Relaxed crystal structures

Li5MnO4 (Aea2), relaxed in r2SCAN:
{"group": "Aea2", "cell": {"a": 4.528, "b": 8.954, "c": 9.452}, "sites": [["Li", "4a", 0, 0, 0], ["Li", "8b", 0.0277, 0.2085, 0.2338], ["Li", "8b", 0.0763, 0.2218, 0.4826], ["Mn", "4a", 0, 0, 0.7267], ["O", "8b", 0.1397, 0.142, 0.8563], ["O", "8b", 0.2098, 0.3651, 0.1091]]}

Li5Mn2NbO8 (I4/m), relaxed in r2SCAN:
{"group": "I4/m", "cell": {"a": 6.102, "c": 7.702}, "sites": [["Nb", "2a", 0, 0, 0], ["Li", "2b", 0, 0, 0.5], ["Li", "8f", 0.25, 0.25, 0.25], ["Mn", "4c", 0, 0.5, 0], ["O", "4d", 0, 0.5, 0.25], ["O", "4e", 0, 0, 0.2478], ["O", "8h", 0.2598, 0.21, 0]]}

Li9Mn4Ti3O16 (R3), relaxed in r2SCAN:
{"group": "R3", "cell": {"a": 11.665, "c": 7.233}, "sites": [["Mn", "3a", 0, 0, 0.986], ["Mn", "9b", 0.6588, 0.8299, 0.3579], ["Ti", "9b", 0.9077, 0.8204, 0.3448], ["Li", "9b", 0.0877, 0.1725, 0.6922], ["Li", "9b", 0.7523, 0.0017, 0.0112], ["Li", "9b", 0.252, 0.0048, 0.0058], ["O", "3a", 0, 0, 0.4814], ["O", "9b", 0.8408, 0.6812, 0.1911], ["O", "9b", 0.8336, 0.9177, 0.1981], ["O", "9b", 0.1708, 0.0851, 0.8423], ["O", "9b", 0.7517, 0.7579, 0.5012], ["O", "9b", 0.5816, 0.9028, 0.1837]]}

Li2MnScO4 (P-1), relaxed in r2SCAN:
{"group": "P-1", "cell": {"a": 5.802, "b": 5.94, "c": 5.942, "alpha": 118.1, "beta": 117.3, "gamma": 93.2}, "sites": [["Li", "1a", 0, 0, 0], ["Li", "1b", 0, 0, 0.5], ["Li", "1c", 0, 0.5, 0], ["Li", "1h", 0.5, 0.5, 0.5], ["Mn", "1f", 0.5, 0, 0.5], ["Mn", "1g", 0, 0.5, 0.5], ["Sc", "1d", 0.5, 0, 0], ["Sc", "1e", 0.5, 0.5, 0], ["O", "2i", 0.2319, 0.2872, 0.518], ["O", "2i", 0.2586, 0.7565, 0.5125], ["O", "2i", 0.2603, 0.2384, 0.9985], ["O", "2i", 0.2764, 0.7703, 0.0584]]}

Li2NiMnO4 (Imma), relaxed in r2SCAN:
{"group": "Imma", "cell": {"a": 5.821, "b": 5.71, "c": 8.211}, "sites": [["Li", "4a", 0, 0, 0], ["Mn", "4b", 0, 0, 0.5], ["Ni", "4c", 0.25, 0.25, 0.25], ["Li", "4d", 0.25, 0.25, 0.75], ["O", "8h", 0, 0.0062, 0.2701], ["O", "8i", 0.224, 0.25, 0.5008]]}

Li9Mn4Ge3O16 (R3), relaxed in r2SCAN:
{"group": "R3", "cell": {"a": 11.566, "c": 7.229}, "sites": [["Mn", "3a", 0, 0, 0.986], ["Mn", "9b", 0.6582, 0.8292, 0.3582], ["Ge", "9b", 0.9104, 0.8251, 0.347], ["Li", "9b", 0.0922, 0.1823, 0.7038], ["Li", "9b", 0.752, 0.0006, 0.014], ["Li", "9b", 0.2524, 0.0038, 0.0087], ["O", "3a", 0, 0, 0.4735], ["O", "9b", 0.8416, 0.6837, 0.196], ["O", "9b", 0.8383, 0.9205, 0.2055], ["O", "9b", 0.1707, 0.0849, 0.8441], ["O", "9b", 0.7577, 0.7618, 0.5007], ["O", "9b", 0.5769, 0.8976, 0.1802]]}

Li9Mn4Ti3O16 (P-1), relaxed in r2SCAN:
{"group": "P-1", "cell": {"a": 10.56, "b": 5.745, "c": 5.254, "alpha": 90.01, "beta": 113.69, "gamma": 90}, "sites": [["Li", "1a", 0, 0, 0], ["Ti", "1c", 0, 0.5, 0], ["Mn", "1d", 0.5, 0, 0], ["Mn", "1e", 0.5, 0.5, 0], ["Ti", "2i", 0.2464, 0.2432, 0.0188], ["Mn", "2i", 0.2466, 0.7527, 0.0107], ["Li", "2i", -0.0114, 0.2391, 0.5126], ["Li", "2i", 0.5149, 0.2541, 0.4901], ["Li", "2i", 0.2382, -0.0062, 0.4981], ["Li", "2i", 0.2525, 0.5034, 0.5001], ["O", "2i", 0.1386, 0.0049, 0.7684], ["O", "2i", 0.1211, 0.5017, 0.7837], ["O", "2i", 0.6356, -0.0037, 0.7535], ["O", "2i", 0.6356, 0.4988, 0.7594], ["O", "2i", 0.3688, 0.2622, 0.7952], ["O", "2i", 0.384, 0.7424, 0.7725], ["O", "2i", 0.884, 0.2651, 0.7606], ["O", "2i", 0.8689, 0.7419, 0.7777]]}

Li9Mn4Ti3O16 (P1), relaxed in r2SCAN:
{"group": "P1", "cell": {"a": 5.765, "b": 5.765, "c": 8.492, "alpha": 90.09, "beta": 89.73, "gamma": 89.63}, "sites": [["Mn", "1a", 0, 0, 0], ["Mn", "1a", 0.5168, 0.5172, 0.0081], ["Mn", "1a", 0.5215, -0.0014, 0.4919], ["Mn", "1a", 0.0055, 0.5146, 0.4887], ["Ti", "1a", 0.2648, 0.2588, 0.2456], ["Ti", "1a", 0.2627, 0.7602, 0.7478], ["Ti", "1a", 0.7592, 0.2588, 0.7478], ["Li", "1a", 0.7607, 0.7562, 0.2459], ["Li", "1a", 0.515, 0.0035, 0.0118], ["Li", "1a", 0.0036, 0.5147, 0.016], ["Li", "1a", 0.2586, 0.7628, 0.241], ["Li", "1a", 0.7625, 0.2576, 0.241], ["Li", "1a", 0.0059, 0.0015, 0.4774], ["Li", "1a", 0.519, 0.5145, 0.4766], ["Li", "1a", 0.2609, 0.2619, 0.7573], ["Li", "1a", 0.7607, 0.7549, 0.75], ["O", "1a", 0.2741, 0.2778, 0.013], ["O", "1a", 0.7476, 0.746, 0.0033], ["O", "1a", 0.2452, 0.7698, 0.9793], ["O", "1a", 0.7725, 0.2475, 0.9793], ["O", "1a", 0.0212, 0.0223, 0.225], ["O", "1a", 0.5015, 0.5023, 0.233], ["O", "1a", 0.4978, 0.0231, 0.2562], ["O", "1a", 0.0201, 0.5011, 0.262], ["O", "1a", 0.251, 0.2682, 0.4779], ["O", "1a", 0.7716, 0.7492, 0.4923], ["O", "1a", 0.2658, 0.7628, 0.5235], ["O", "1a", 0.7581, 0.2529, 0.5235], ["O", "1a", 0.0106, 0.0087, 0.7668], ["O", "1a", 0.5102, 0.5084, 0.7682], ["O", "1a", 0.5084, 0.0101, 0.7431], ["O", "1a", 0.012, 0.5064, 0.7336]]}
